Monoclinic Al4Se3STe2 from first principles

This crystal was modelled from Al2Se2Te (I41md; itself a constructed crystal) by replacing 25% of the Se by S in an ordered pattern.

Method
r2SCAN: meta-GGA DFT (VASP), gave the structure
HSE06: hybrid DFT (VASP), relaxed for itself
PBEsol: plane-wave DFT (VASP), relaxed for itself

Computing times, on virtual CPUs of a shared Intel Xeon server
Method | k-points | One run
r2SCAN (VASP) | 5×5×5 | 4.1 min on 2 CPUs
PBEsol (VASP) | 5×5×5 | 2.3 min on 1 CPU
MS0 (VASP) | 5×5×5 | 4.2 min on 2 CPUs
B1WC (VASP) | 2×2×2 | 2 min on 4 CPUs
HSE06 (VASP) | 2×2×2 | 1.7 min on 4 CPUs
One run is the wall time to compute the 10-atom cell from scratch, at fixed geometry with those k-points, plus any analysis of its bands, orbitals and charges, which differs between methods. Semilocal runs correct the energies, forces and stresses of B1WC (VASP) and HSE06 (VASP) for a coarse k-mesh, and a single run's time leaves them out.

Spin-orbit coupling is left out of the properties listed below, though the crystal holds Te. The formation energy's elemental references include the S8 molecule. The HSE06 k-mesh is coarse, which can put its gap about 0.05 eV off.

Properties
Property | Method and value
Band gap (eV) | r2SCAN gives 2.92, HSE06 gives 3.34, PBEsol gives 2.33
Formation energy (eV/atom) | r2SCAN gives −0.920, HSE06 gives −0.910, PBEsol gives −0.728
Volume per atom (Å³) | r2SCAN gives 28.06, HSE06 gives 28.07, PBEsol gives 27.14
Bulk modulus (GPa) | r2SCAN gives 28, PBEsol gives 25
Harmonic-mean electron mass (m_e) | HSE06 gives 0.400, PBEsol gives 0.366
Harmonic-mean hole mass (m_e) | r2SCAN gives 1.60, HSE06 gives 1.56

In r2SCAN the gap is indirect; the valence edge is mainly Te p.

Stability
At 0 K, PBEsol finds no imaginary vibration at the zone centre.

Structure
data_Al4Se3STe2
_symmetry_space_group_name_H-M 'Cm'
_symmetry_Int_Tables_number 8
_cell_length_a 12.725
_cell_length_b 7.263
_cell_length_c 7.269
_cell_angle_alpha 90
_cell_angle_beta 123.36
_cell_angle_gamma 90
loop_
_atom_site_label
_atom_site_fract_x
_atom_site_fract_y
_atom_site_fract_z
Al1 0.0018 0 0.7812
Al2 0.2491 0.2179 0.7503
Al3 0.0012 0 0.2238
S1 0.2147 0 0.9448
Se1 0.4751 0.2501 0.9771
Se2 0.2271 0 0.4746
Te1 0.6027 0 0.61
Te2 0.8528 0 0.3592